Relaxed structures from a DFT study of these cases:
- Mo(CO)6 adsorbed on a full inhibitor layer of (dimethylamino)trimethylsilane (bound by SiMe3(NMe2) + H* → SiC3H9* + C2H7N; 2.7 per nm²), less one molecule per cell, on amorphous Al2O3 with 7.2 OH per nm²
- the reaction Mo(CO)6 → Mo(CO)5* + CO at a full inhibitor layer of (dimethylamino)trimethylsilane (bound by SiMe3(NMe2) + H* → SiC3H9* + C2H7N; 2.7 per nm²), less one molecule per cell, on amorphous Al2O3 with 7.2 OH per nm²
- the reaction Mo(CO)6 → Mo(CO)5* + CO at a full inhibitor layer of (dimethylamino)trimethylsilane (bound by SiMe3(NMe2) + H* → SiC3H9* + C2H7N; 2.7 per nm²) on amorphous Al2O3 with 7.2 OH per nm²
- Mo(CO)6 adsorbed on a full inhibitor layer of (dimethylamino)trimethylsilane (bound by SiMe3(NMe2) + H* → SiC3H9* + C2H7N; 2.7 per nm²) on amorphous Al2O3 with 7.2 OH per nm²

They can include metastable forms and reference structures, such as a clean host or a free molecule. Learned potentials proposed many of the starting structures, and made any amorphous part.

A slab (Al36C15H38MoO67Si3), relaxed in r2SCAN+rVV10 with the first 52 atoms held:
160
Lattice="10.3634 0 0 -0.0736 10.699 0 0 0 32.5" pbc="T T F"
H 0.559 4.656 6
H 9.607 0.713 6.199
H 5.632 10.403 6.731
O 0.467 5.129 6.829
O 9.748 10.666 6.761
H 9.216 6.821 7.071
O 5.081 10.394 7.52
H 5.85 3.325 7.611
H 1.074 0.032 7.696
O 8.667 6.339 7.703
O 9.895 2.857 7.856
O 7.309 9.059 7.923
O 7.394 1.112 8.008
O 5.21 2.731 8.013
O 2.407 3.369 8.13
Al 9.449 4.684 8.081
Al 1.776 5.05 8.104
O 2.843 6.349 8.106
Al 8.641 10.293 8.097
O 1.708 0.529 8.281
Al 1.059 2.227 8.485
Al 5.694 1.061 8.626
O 7.882 4.029 8.639
O 9.609 8.793 8.656
Al 8.473 2.212 8.85
Al 5.698 9.097 8.78
Al 8.071 7.672 8.858
O 3.776 9.044 9.201
Al 3.864 3.176 9.336
O 0.419 4.942 9.326
O 9.387 0.712 9.424
Al 3.141 7.388 9.432
O 4.031 1.361 9.509
O 6.329 7.542 9.528
Al 2.936 10.63 9.5
O 5.972 10.427 9.972
Al 6.879 4.149 10.114
O 0.801 2.328 10.245
O 5.134 4.168 10.174
Al 10.305 8.272 10.16
O 1.593 7.613 10.329
O 9.011 7.104 10.36
O 7.605 2.534 10.503
O 2.728 4.054 10.619
Al 0.226 0.58 10.739
O 4.096 6.629 10.674
Al 0.954 4.024 10.781
O 1.936 10.629 10.955
O 7.274 5.504 11.122
Al 5.875 6.843 11.183
O 9.971 9.604 11.252
Al 4.009 4.947 11.604
Al 5.879 10.118 11.638
Al 8.89 5.925 11.7
O 10.066 4.555 11.953
Al 8.003 1.815 12.093
Al 2 7.282 12.086
O 9.723 1.306 12.205
O 6.373 8.454 12.189
O 4.383 10.543 12.492
O 6.868 0.551 12.588
O 2.477 5.652 12.568
O 5.239 5.969 12.614
O 0.294 7.452 12.684
Al 2.549 10.396 12.7
O 4.488 3.602 12.809
Al 10.097 9.15 12.901
O 2.757 8.53 13.081
O 7.595 3.116 13.173
O 2.294 1.445 13.299
O 8.631 5.942 13.504
O 0.891 10.238 13.535
Al 0.369 1.223 13.723
Al 3.498 2.553 13.795
Al 6.007 3.346 13.81
Al 9.707 4.356 13.826
Al 7.079 8.525 13.865
Al 5.362 0.245 14.024
O 8.826 8.627 13.965
Al 2.263 5.403 14.306
Al 5.148 6.153 14.316
O 0.208 2.889 14.356
O 5.051 1.915 14.5
O 0.559 5.527 14.541
Al 9.968 7.059 14.45
H 1.617 3.345 14.848
O 2.576 3.716 14.804
O 6.507 7.155 14.78
O 6.602 9.989 14.796
O 6.038 4.73 14.929
O 3.512 6.553 14.868
O 3.833 10.04 14.885
O 9.419 0.837 14.954
Al 2.863 8.337 14.96
Al 7.652 5.639 15.089
O 1.018 8.031 15.215
O 8.642 4.17 15.337
Al 8.016 10.668 15.699
Al 9.226 2.523 15.757
H 3.768 10.271 15.823
O 8.864 6.765 15.935
H 0.926 8.126 16.173
O 7.602 1.624 16.28
H 8.555 7.601 16.334
O 3.054 8.464 16.715
H 6.923 1.937 16.882
O 8.409 9.482 16.891
H 0.865 5.491 17.063
H 6.086 7.592 17.147
O 10.16 2.587 17.2
H 5.466 10.494 17.347
H 2.259 4.492 17.515
H 1.206 9.623 17.55
H 0.556 0.548 17.572
H 5.022 6.335 17.815
C 1.319 4.921 17.879
H 3.973 0.374 17.971
C 5.402 7.352 17.965
Si 3.992 8.581 18.034
C 0.535 10.29 18.095
C 4.694 10.33 18.106
O 5.627 3.121 18.185
H 8.413 4.931 18.32
Si 9.201 9.573 18.339
Si 0.14 3.578 18.435
H 9.944 7.196 18.414
H 1.557 5.613 18.688
H 5.976 7.364 18.895
C 9.343 7.856 19.045
H 8.144 0.948 19.115
C 8.92 4.337 19.086
H 1 10.477 19.066
H 5.154 10.534 19.076
H 8.366 7.385 19.171
C 5.498 3.306 19.308
H 8.245 3.538 19.401
H 1.887 2.191 19.544
H 2.291 7.491 19.489
C 8.226 10.643 19.522
C 3.027 8.288 19.608
H 7.251 10.203 19.742
C 0.913 2.598 19.829
H 9.098 4.986 19.947
H 2.497 9.182 19.937
H 9.822 7.892 20.028
H 0.274 1.759 20.11
H 3.704 7.996 20.416
H 8.834 0.053 20.469
H 1.047 3.22 20.717
C 3.527 4.635 21.12
O 2.583 5.276 21.092
Mo 5.272 3.573 21.329
C 6.273 5.365 21.261
O 6.814 6.37 21.252
O 3.709 0.783 21.438
C 4.26 1.781 21.397
C 7.065 2.647 21.728
O 8.069 2.191 22.02
C 5.033 3.769 23.36
O 4.894 3.866 24.488

A slab (Al36C15H38MoO67Si3), relaxed in r2SCAN+rVV10 with the first 52 atoms held:
160
Lattice="10.3634 0 0 -0.0736 10.699 0 0 0 32.5" pbc="T T F"
H 0.559 4.656 6
H 9.607 0.713 6.199
H 5.632 10.403 6.731
O 0.467 5.129 6.829
O 9.748 10.666 6.761
H 9.216 6.821 7.071
O 5.081 10.394 7.52
H 5.85 3.325 7.611
H 1.074 0.032 7.696
O 8.667 6.339 7.703
O 9.895 2.857 7.856
O 7.309 9.059 7.923
O 7.394 1.112 8.008
O 5.21 2.731 8.013
O 2.407 3.369 8.13
Al 9.449 4.684 8.081
Al 1.776 5.05 8.104
O 2.843 6.349 8.106
Al 8.641 10.293 8.097
O 1.708 0.529 8.281
Al 1.059 2.227 8.485
Al 5.694 1.061 8.626
O 7.882 4.029 8.639
O 9.609 8.793 8.656
Al 8.473 2.212 8.85
Al 5.698 9.097 8.78
Al 8.071 7.672 8.858
O 3.776 9.044 9.201
Al 3.864 3.176 9.336
O 0.419 4.942 9.326
O 9.387 0.712 9.424
Al 3.141 7.388 9.432
O 4.031 1.361 9.509
O 6.329 7.542 9.528
Al 2.936 10.63 9.5
O 5.972 10.427 9.972
Al 6.879 4.149 10.114
O 0.801 2.328 10.245
O 5.134 4.168 10.174
Al 10.305 8.272 10.16
O 1.593 7.613 10.329
O 9.011 7.104 10.36
O 7.605 2.534 10.503
O 2.728 4.054 10.619
Al 0.226 0.58 10.739
O 4.096 6.629 10.674
Al 0.954 4.024 10.781
O 1.936 10.629 10.955
O 7.274 5.504 11.122
Al 5.875 6.843 11.183
O 9.971 9.604 11.252
Al 4.009 4.947 11.604
Al 5.879 10.118 11.637
Al 8.89 5.925 11.7
O 10.067 4.556 11.953
Al 8.002 1.815 12.093
Al 2 7.283 12.086
O 9.722 1.307 12.205
O 6.372 8.454 12.188
O 4.383 10.545 12.49
O 6.869 0.549 12.59
O 2.476 5.652 12.568
O 5.24 5.968 12.613
O 0.296 7.454 12.686
Al 2.55 10.398 12.702
O 4.484 3.604 12.811
Al 10.097 9.152 12.902
O 2.758 8.53 13.08
O 7.591 3.115 13.172
O 2.292 1.448 13.298
O 8.634 5.944 13.503
O 0.891 10.239 13.536
Al 0.367 1.225 13.722
Al 3.496 2.555 13.799
Al 6.005 3.348 13.811
Al 9.71 4.359 13.827
Al 7.079 8.526 13.864
Al 5.362 0.246 14.022
O 8.826 8.629 13.965
Al 2.264 5.403 14.306
Al 5.148 6.154 14.314
O 0.206 2.89 14.357
O 5.05 1.916 14.501
O 0.561 5.528 14.544
Al 9.97 7.061 14.451
O 2.577 3.717 14.811
O 6.509 7.155 14.776
O 6.598 9.987 14.799
H 1.62 3.347 14.857
O 6.038 4.731 14.93
O 3.513 6.553 14.866
O 3.822 10.05 14.878
O 9.413 0.84 14.951
Al 2.864 8.338 14.958
Al 7.652 5.641 15.087
O 1.02 8.032 15.217
O 8.641 4.172 15.335
Al 8.014 10.668 15.699
Al 9.222 2.524 15.753
H 3.743 10.294 15.812
O 8.866 6.765 15.934
H 0.933 8.117 16.177
O 7.595 1.625 16.279
H 8.558 7.601 16.336
O 3.063 8.461 16.71
H 6.912 1.94 16.876
O 8.423 9.485 16.888
H 0.834 5.476 17.097
H 6.21 7.879 17.133
O 10.149 2.587 17.201
H 5.264 10.686 17.37
H 0.543 0.572 17.64
H 1.187 9.649 17.56
H 2.217 4.525 17.668
H 5.249 6.498 17.706
C 5.529 7.538 17.914
C 1.243 4.935 17.956
Si 4.004 8.617 18.023
H 3.753 0.396 18.069
C 0.524 10.299 18.135
C 4.539 10.421 18.149
O 5.46 3.135 18.17
H 8.34 4.939 18.238
H 9.928 7.196 18.413
Si 9.188 9.572 18.35
Si 0.054 3.579 18.454
H 1.402 5.653 18.763
H 6.071 7.551 18.862
C 8.794 4.325 19.021
H 8.117 0.941 19.122
C 9.335 7.854 19.053
H 0.998 10.455 19.108
H 5.022 10.629 19.107
H 8.361 7.382 19.191
C 5.335 3.306 19.296
H 8.097 3.523 19.273
C 8.171 10.626 19.512
H 2.871 7.062 19.551
C 3.1 8.128 19.578
H 1.762 2.223 19.658
H 2.163 8.665 19.721
H 7.182 10.188 19.666
C 0.761 2.6 19.884
H 8.919 4.954 19.906
H 9.827 7.888 20.029
H 0.127 1.74 20.109
H 8.726 0.008 20.489
H 3.727 8.309 20.456
H 0.82 3.21 20.787
C 3.371 4.561 21.215
C 6.105 5.368 21.223
O 6.619 6.386 21.188
Mo 5.155 3.55 21.328
O 2.407 5.169 21.256
C 4.187 1.734 21.422
O 3.65 0.729 21.475
C 6.984 2.671 21.665
O 8.006 2.241 21.934
C 4.998 3.734 23.366
O 4.91 3.823 24.5

A slab (Al36C15H38MoO67Si3), relaxed in r2SCAN+rVV10 with the first 52 atoms held:
160
Lattice="10.3634 0 0 -0.0736 10.699 0 0 0 32.5" pbc="T T F"
H 0.559 4.656 6
H 9.607 0.713 6.199
H 5.632 10.403 6.731
O 0.467 5.129 6.829
O 9.748 10.666 6.761
H 9.216 6.821 7.071
O 5.081 10.394 7.52
H 5.85 3.325 7.611
H 1.074 0.032 7.696
O 8.667 6.339 7.703
O 9.895 2.857 7.856
O 7.309 9.059 7.923
O 7.394 1.112 8.008
O 5.21 2.731 8.013
O 2.407 3.369 8.13
Al 9.449 4.684 8.081
Al 1.776 5.05 8.104
O 2.843 6.349 8.106
Al 8.641 10.293 8.097
O 1.708 0.529 8.281
Al 1.059 2.227 8.485
Al 5.694 1.061 8.626
O 7.882 4.029 8.639
O 9.609 8.793 8.656
Al 8.473 2.212 8.85
Al 5.698 9.097 8.78
Al 8.071 7.672 8.858
O 3.776 9.044 9.201
Al 3.864 3.176 9.336
O 0.419 4.942 9.326
O 9.387 0.712 9.424
Al 3.141 7.388 9.432
O 4.031 1.361 9.509
O 6.329 7.542 9.528
Al 2.936 10.63 9.5
O 5.972 10.427 9.972
Al 6.879 4.149 10.114
O 0.801 2.328 10.245
O 5.134 4.168 10.174
Al 10.305 8.272 10.16
O 1.593 7.613 10.329
O 9.011 7.104 10.36
O 7.605 2.534 10.503
O 2.728 4.054 10.619
Al 0.226 0.58 10.739
O 4.096 6.629 10.674
Al 0.954 4.024 10.781
O 1.936 10.629 10.955
O 7.274 5.504 11.122
Al 5.875 6.843 11.183
O 9.971 9.604 11.252
Al 4.009 4.947 11.604
Al 5.879 10.118 11.637
Al 8.89 5.925 11.7
O 10.067 4.556 11.953
Al 8.002 1.815 12.093
Al 2 7.282 12.086
O 9.721 1.306 12.205
O 6.372 8.454 12.188
O 4.383 10.545 12.49
O 6.868 0.548 12.59
O 2.476 5.652 12.568
O 5.24 5.968 12.613
O 0.295 7.454 12.686
Al 2.55 10.398 12.702
O 4.484 3.604 12.812
Al 10.097 9.152 12.902
O 2.758 8.531 13.08
O 7.59 3.115 13.172
O 2.292 1.448 13.298
O 8.634 5.943 13.503
O 0.891 10.24 13.536
Al 0.367 1.225 13.722
Al 3.496 2.555 13.799
Al 6.005 3.348 13.811
Al 9.71 4.359 13.827
Al 7.079 8.527 13.864
Al 5.363 0.247 14.022
O 8.826 8.629 13.965
Al 2.264 5.404 14.306
Al 5.148 6.155 14.314
O 0.206 2.89 14.356
O 5.05 1.916 14.501
O 0.561 5.529 14.545
Al 9.969 7.061 14.451
O 2.578 3.718 14.812
O 6.509 7.155 14.775
O 6.598 9.988 14.8
H 1.622 3.348 14.861
O 6.038 4.731 14.93
O 3.513 6.554 14.866
O 3.822 10.05 14.878
O 9.413 0.84 14.951
Al 2.863 8.339 14.957
Al 7.652 5.641 15.087
O 1.019 8.033 15.216
O 8.641 4.172 15.335
Al 8.014 10.668 15.7
Al 9.224 2.524 15.752
H 3.742 10.296 15.811
O 8.865 6.765 15.934
H 0.931 8.122 16.175
O 7.596 1.625 16.281
H 8.558 7.601 16.336
O 3.057 8.463 16.709
H 6.913 1.94 16.876
O 8.425 9.484 16.887
H 0.839 5.479 17.109
H 6.209 7.913 17.124
O 10.154 2.586 17.199
H 5.301 0.013 17.38
H 1.179 9.65 17.572
H 0.539 0.574 17.667
H 2.215 4.522 17.683
H 5.269 6.521 17.704
C 5.535 7.565 17.908
C 1.241 4.934 17.968
Si 3.997 8.622 18.023
H 3.714 0.398 18.087
O 5.433 3.134 18.173
H 8.343 4.95 18.221
C 0.517 10.296 18.153
C 4.509 10.432 18.16
H 9.934 7.198 18.424
Si 9.18 9.569 18.355
Si 0.047 3.578 18.455
H 1.398 5.648 18.779
H 6.081 7.588 18.854
C 8.782 4.325 19.004
H 8.099 0.934 19.12
C 9.325 7.849 19.055
H 0.989 10.441 19.128
H 4.994 10.64 19.116
H 8.077 3.522 19.235
H 8.352 7.37 19.175
C 5.313 3.308 19.298
H 2.914 7.033 19.549
C 8.151 10.619 19.51
C 3.1 8.108 19.574
H 1.742 2.219 19.675
H 2.14 8.607 19.707
H 7.161 10.179 19.654
C 0.74 2.599 19.891
H 8.893 4.941 19.9
H 9.799 7.884 20.04
H 0.103 1.741 20.112
H 8.696 0 20.493
H 3.713 8.316 20.456
H 0.792 3.211 20.794
C 3.354 4.56 21.233
C 6.082 5.387 21.21
O 6.59 6.409 21.167
Mo 5.147 3.562 21.33
O 2.385 5.16 21.28
C 4.191 1.742 21.437
O 3.66 0.733 21.497
C 6.986 2.699 21.651
O 8.013 2.275 21.907
C 5.012 3.746 23.37
O 4.938 3.841 24.505

A slab (Al36C9H38O61Si3), relaxed in r2SCAN+rVV10 with the first 52 atoms held:
147
Lattice="10.3634 0 0 -0.0736 10.699 0 0 0 27.5" pbc="T T F"
H 0.559 4.656 6
H 9.607 0.713 6.199
H 5.632 10.403 6.731
O 0.467 5.129 6.829
O 9.748 10.666 6.761
H 9.216 6.821 7.071
O 5.081 10.394 7.52
H 5.85 3.325 7.611
H 1.074 0.032 7.696
O 8.667 6.339 7.703
O 9.895 2.857 7.856
O 7.309 9.059 7.923
O 7.394 1.112 8.008
O 5.21 2.731 8.013
O 2.407 3.369 8.13
Al 9.449 4.684 8.081
Al 1.776 5.05 8.104
O 2.843 6.349 8.106
Al 8.641 10.293 8.097
O 1.708 0.529 8.281
Al 1.059 2.227 8.485
Al 5.694 1.061 8.626
O 7.882 4.029 8.639
O 9.609 8.793 8.656
Al 8.473 2.212 8.85
Al 5.698 9.097 8.78
Al 8.071 7.672 8.858
O 3.776 9.044 9.201
Al 3.864 3.176 9.336
O 0.419 4.942 9.326
O 9.387 0.712 9.424
Al 3.141 7.388 9.432
O 4.031 1.361 9.509
O 6.329 7.542 9.528
Al 2.936 10.63 9.5
O 5.972 10.427 9.972
Al 6.879 4.149 10.114
O 0.801 2.328 10.245
O 5.134 4.168 10.174
Al 10.305 8.272 10.16
O 1.593 7.613 10.329
O 9.011 7.104 10.36
O 7.605 2.534 10.503
O 2.728 4.054 10.619
Al 0.226 0.58 10.739
O 4.096 6.629 10.674
Al 0.954 4.024 10.781
O 1.936 10.629 10.955
O 7.274 5.504 11.122
Al 5.875 6.843 11.183
O 9.971 9.604 11.252
Al 4.009 4.947 11.604
Al 5.878 10.119 11.638
Al 8.89 5.925 11.7
O 10.065 4.553 11.953
Al 8.003 1.815 12.092
Al 1.999 7.282 12.085
O 9.723 1.309 12.204
O 6.372 8.453 12.189
O 4.382 10.542 12.496
O 6.868 0.551 12.589
O 2.477 5.652 12.567
O 5.239 5.969 12.614
O 0.292 7.452 12.683
Al 2.547 10.395 12.699
O 4.489 3.601 12.808
Al 10.096 9.15 12.902
O 2.755 8.531 13.082
O 7.596 3.115 13.175
O 2.293 1.444 13.298
O 8.631 5.942 13.504
O 0.888 10.239 13.536
Al 0.367 1.225 13.722
Al 3.498 2.552 13.792
Al 6.007 3.344 13.811
Al 9.706 4.354 13.827
Al 7.078 8.523 13.864
Al 5.362 0.242 14.028
O 8.826 8.628 13.966
Al 2.261 5.401 14.304
Al 5.147 6.152 14.315
O 0.209 2.889 14.364
Al 9.968 7.059 14.449
O 5.049 1.913 14.5
O 0.558 5.526 14.539
H 1.619 3.344 14.847
O 2.578 3.715 14.802
O 6.507 7.153 14.78
O 6.604 9.985 14.797
O 9.41 0.842 14.948
O 6.038 4.728 14.93
O 3.511 6.551 14.863
O 3.837 10.032 14.893
Al 2.862 8.333 14.961
Al 7.652 5.639 15.089
O 1.015 8.032 15.213
O 8.642 4.17 15.339
Al 8.019 10.662 15.698
Al 9.224 2.523 15.762
H 3.78 10.256 15.833
O 8.865 6.765 15.935
H 0.919 8.134 16.17
O 7.589 1.618 16.277
H 8.558 7.599 16.34
O 3.054 8.448 16.715
O 8.417 9.495 16.905
H 6.977 1.877 16.967
H 0.716 5.559 17.073
O 10.123 2.579 17.226
H 6.102 7.543 17.188
H 5.526 10.386 17.395
H 0.597 0.517 17.512
H 2.139 4.572 17.459
H 1.24 9.588 17.594
H 4.979 6.269 17.711
C 1.205 4.979 17.859
H 4.03 0.313 17.966
C 5.374 7.261 17.952
Si 3.99 8.519 18.038
C 0.564 10.288 18.088
C 4.728 10.251 18.132
H 8.331 4.897 18.319
Si 9.214 9.611 18.35
Si 0.081 3.601 18.445
H 9.849 7.205 18.465
H 1.463 5.654 18.678
H 5.9 7.184 18.907
H 8.284 1.057 19.088
C 8.842 4.323 19.098
C 9.308 7.909 19.101
H 1.011 10.534 19.054
H 5.159 10.454 19.115
H 8.316 7.488 19.279
H 8.167 3.532 19.438
C 8.357 0.05 19.504
H 1.884 2.245 19.485
H 2.283 7.419 19.475
C 3.009 8.224 19.603
H 7.276 10.382 19.707
C 0.951 2.697 19.832
H 9.01 4.997 19.941
H 2.462 9.113 19.918
H 9.83 7.948 20.062
H 0.331 1.902 20.25
H 3.679 7.941 20.419
H 8.879 0.13 20.462
H 1.199 3.388 20.643

A slab (Al36C9H38O61Si3), relaxed in r2SCAN+rVV10 with the first 52 atoms held:
147
Lattice="10.3634 0 0 -0.0736 10.699 0 0 0 27.5" pbc="T T F"
H 0.559 4.656 6
H 9.607 0.713 6.199
H 5.632 10.403 6.731
O 0.467 5.129 6.829
O 9.748 10.666 6.761
H 9.216 6.821 7.071
O 5.081 10.394 7.52
H 5.85 3.325 7.611
H 1.074 0.032 7.696
O 8.667 6.339 7.703
O 9.895 2.857 7.856
O 7.309 9.059 7.923
O 7.394 1.112 8.008
O 5.21 2.731 8.013
O 2.407 3.369 8.13
Al 9.449 4.684 8.081
Al 1.776 5.05 8.104
O 2.843 6.349 8.106
Al 8.641 10.293 8.097
O 1.708 0.529 8.281
Al 1.059 2.227 8.485
Al 5.694 1.061 8.626
O 7.882 4.029 8.639
O 9.609 8.793 8.656
Al 8.473 2.212 8.85
Al 5.698 9.097 8.78
Al 8.071 7.672 8.858
O 3.776 9.044 9.201
Al 3.864 3.176 9.336
O 0.419 4.942 9.326
O 9.387 0.712 9.424
Al 3.141 7.388 9.432
O 4.031 1.361 9.509
O 6.329 7.542 9.528
Al 2.936 10.63 9.5
O 5.972 10.427 9.972
Al 6.879 4.149 10.114
O 0.801 2.328 10.245
O 5.134 4.168 10.174
Al 10.305 8.272 10.16
O 1.593 7.613 10.329
O 9.011 7.104 10.36
O 7.605 2.534 10.503
O 2.728 4.054 10.619
Al 0.226 0.58 10.739
O 4.096 6.629 10.674
Al 0.954 4.024 10.781
O 1.936 10.629 10.955
O 7.274 5.504 11.122
Al 5.875 6.843 11.183
O 9.971 9.604 11.252
Al 4.009 4.947 11.604
Al 5.878 10.118 11.639
Al 8.89 5.925 11.7
O 10.066 4.554 11.953
Al 8.002 1.814 12.093
Al 1.999 7.283 12.086
O 9.723 1.308 12.205
O 6.372 8.454 12.19
O 4.383 10.543 12.496
O 6.87 0.548 12.59
O 2.475 5.652 12.567
O 5.24 5.968 12.613
O 0.293 7.454 12.684
Al 2.549 10.397 12.7
O 4.487 3.602 12.808
Al 10.096 9.152 12.902
O 2.757 8.531 13.081
O 7.592 3.115 13.171
O 2.292 1.446 13.296
O 8.632 5.945 13.503
O 0.89 10.239 13.536
Al 0.369 1.225 13.722
Al 3.497 2.553 13.794
Al 6.006 3.346 13.81
Al 9.709 4.356 13.826
Al 7.079 8.525 13.866
Al 5.363 0.243 14.028
O 8.826 8.63 13.968
Al 2.263 5.402 14.304
Al 5.149 6.153 14.315
O 0.21 2.89 14.362
Al 9.969 7.06 14.45
O 5.05 1.915 14.497
O 0.559 5.527 14.538
O 2.578 3.716 14.806
O 6.509 7.154 14.78
O 6.604 9.987 14.802
O 9.413 0.844 14.95
H 1.619 3.345 14.852
O 6.038 4.729 14.93
O 3.514 6.55 14.862
O 3.834 10.037 14.891
Al 2.863 8.334 14.958
Al 7.653 5.641 15.088
O 1.019 8.029 15.213
O 8.641 4.17 15.334
Al 8.023 10.662 15.701
Al 9.227 2.525 15.76
H 3.765 10.266 15.829
O 8.867 6.765 15.935
H 0.944 8.097 16.176
O 7.594 1.619 16.282
H 8.562 7.599 16.341
O 3.05 8.443 16.711
O 8.431 9.494 16.902
H 6.987 1.885 16.974
H 0.698 5.556 17.071
O 10.129 2.595 17.222
H 6.204 7.903 17.21
H 5.216 10.653 17.494
H 2.117 4.618 17.572
H 1.175 9.655 17.588
H 0.552 0.585 17.698
H 5.247 6.488 17.707
C 1.151 5.013 17.904
C 5.501 7.525 17.954
H 3.659 0.34 18.094
Si 3.953 8.57 18.053
H 8.275 4.924 18.242
C 0.521 10.303 18.176
C 4.45 10.38 18.231
Si 9.173 9.603 18.376
Si 0.02 3.626 18.452
H 9.861 7.215 18.486
H 1.342 5.722 18.712
H 6.009 7.511 18.923
C 8.743 4.326 19.03
H 8.19 1.027 19.11
C 9.274 7.893 19.109
H 8.288 7.443 19.237
H 0.996 10.435 19.153
H 4.868 10.6 19.216
H 8.055 3.52 19.302
C 8.237 0.006 19.498
H 1.783 2.284 19.58
H 3.011 6.93 19.639
C 3.011 8.02 19.571
H 1.975 8.356 19.572
H 7.144 10.329 19.606
C 0.828 2.726 19.878
H 8.856 4.97 19.904
H 9.752 7.93 20.092
H 0.194 1.922 20.256
H 8.679 0.057 20.496
H 3.49 8.402 20.477
H 1.024 3.414 20.705

A slab (Al36C9H38O61Si3), relaxed in r2SCAN+rVV10 with the first 52 atoms held:
147
Lattice="10.3634 0 0 -0.0736 10.699 0 0 0 27.5" pbc="T T F"
H 0.559 4.656 6
H 9.607 0.713 6.199
H 5.632 10.403 6.731
O 0.467 5.129 6.829
O 9.748 10.666 6.761
H 9.216 6.821 7.071
O 5.081 10.394 7.52
H 5.85 3.325 7.611
H 1.074 0.032 7.696
O 8.667 6.339 7.703
O 9.895 2.857 7.856
O 7.309 9.059 7.923
O 7.394 1.112 8.008
O 5.21 2.731 8.013
O 2.407 3.369 8.13
Al 9.449 4.684 8.081
Al 1.776 5.05 8.104
O 2.843 6.349 8.106
Al 8.641 10.293 8.097
O 1.708 0.529 8.281
Al 1.059 2.227 8.485
Al 5.694 1.061 8.626
O 7.882 4.029 8.639
O 9.609 8.793 8.656
Al 8.473 2.212 8.85
Al 5.698 9.097 8.78
Al 8.071 7.672 8.858
O 3.776 9.044 9.201
Al 3.864 3.176 9.336
O 0.419 4.942 9.326
O 9.387 0.712 9.424
Al 3.141 7.388 9.432
O 4.031 1.361 9.509
O 6.329 7.542 9.528
Al 2.936 10.63 9.5
O 5.972 10.427 9.972
Al 6.879 4.149 10.114
O 0.801 2.328 10.245
O 5.134 4.168 10.174
Al 10.305 8.272 10.16
O 1.593 7.613 10.329
O 9.011 7.104 10.36
O 7.605 2.534 10.503
O 2.728 4.054 10.619
Al 0.226 0.58 10.739
O 4.096 6.629 10.674
Al 0.954 4.024 10.781
O 1.936 10.629 10.955
O 7.274 5.504 11.122
Al 5.875 6.843 11.183
O 9.971 9.604 11.252
Al 4.009 4.947 11.604
Al 5.876 10.119 11.641
Al 8.891 5.927 11.703
O 10.066 4.554 11.953
Al 8.004 1.814 12.092
Al 1.994 7.279 12.085
O 9.726 1.313 12.202
O 6.37 8.453 12.194
O 4.38 10.538 12.507
O 6.87 0.55 12.585
O 2.473 5.649 12.563
O 5.239 5.97 12.615
O 0.286 7.446 12.676
Al 2.543 10.392 12.693
O 4.494 3.598 12.805
Al 10.095 9.146 12.902
O 2.749 8.529 13.081
O 7.6 3.114 13.176
O 2.298 1.438 13.297
O 8.628 5.938 13.509
O 0.886 10.24 13.53
Al 0.37 1.227 13.717
Al 3.504 2.547 13.788
Al 6.01 3.339 13.81
Al 9.707 4.353 13.826
Al 7.078 8.523 13.871
Al 5.358 0.232 14.042
O 8.825 8.621 13.966
Al 2.261 5.394 14.299
Al 5.149 6.15 14.317
O 0.221 2.892 14.362
O 5.051 1.909 14.499
O 0.559 5.528 14.537
Al 9.964 7.057 14.45
H 1.618 3.337 14.833
O 2.581 3.71 14.794
O 6.505 7.155 14.79
O 6.616 9.992 14.8
O 9.41 0.853 14.938
O 6.042 4.725 14.926
O 3.508 6.545 14.858
O 3.87 9.995 14.92
Al 2.858 8.321 14.959
Al 7.654 5.632 15.094
O 1.006 8.044 15.202
O 8.651 4.168 15.345
Al 8.025 10.675 15.699
Al 9.239 2.523 15.769
O 8.864 6.763 15.942
H 3.85 10.146 15.877
H 0.888 8.203 16.148
O 7.609 1.623 16.306
H 8.555 7.598 16.342
O 3.045 8.433 16.716
O 8.442 9.512 16.901
H 7.095 1.853 17.082
H 0.725 5.627 17.099
O 10.15 2.575 17.228
H 5.836 6.845 17.22
H 2.13 4.558 17.28
H 4.446 5.771 17.483
H 0.675 0.436 17.616
H 5.854 9.645 17.563
H 1.208 9.466 17.708
C 1.263 4.98 17.796
C 4.995 6.627 17.885
Si 3.921 8.155 18.054
C 0.563 10.204 18.187
H 8.396 4.887 18.322
C 5.07 9.609 18.325
H 4.523 10.557 18.322
Si 0.151 3.612 18.424
Si 9.153 9.679 18.385
H 1.638 5.591 18.62
H 9.555 7.252 18.67
H 8.589 1.289 18.921
H 5.41 6.335 18.853
C 8.944 4.365 19.113
C 9.033 8.027 19.237
H 0.998 10.409 19.168
H 7.995 7.703 19.35
H 5.566 9.527 19.295
H 7.294 0.189 19.435
C 8.374 0.319 19.374
H 1.946 2.213 19.408
H 1.867 7.549 19.353
H 8.285 3.604 19.538
C 2.835 7.999 19.574
C 1.054 2.714 19.791
H 9.153 5.095 19.898
H 2.644 8.977 20.019
H 9.481 8.066 20.233
H 0.428 1.957 20.267
H 3.327 7.384 20.332
H 8.764 0.349 20.394
H 1.375 3.417 20.565
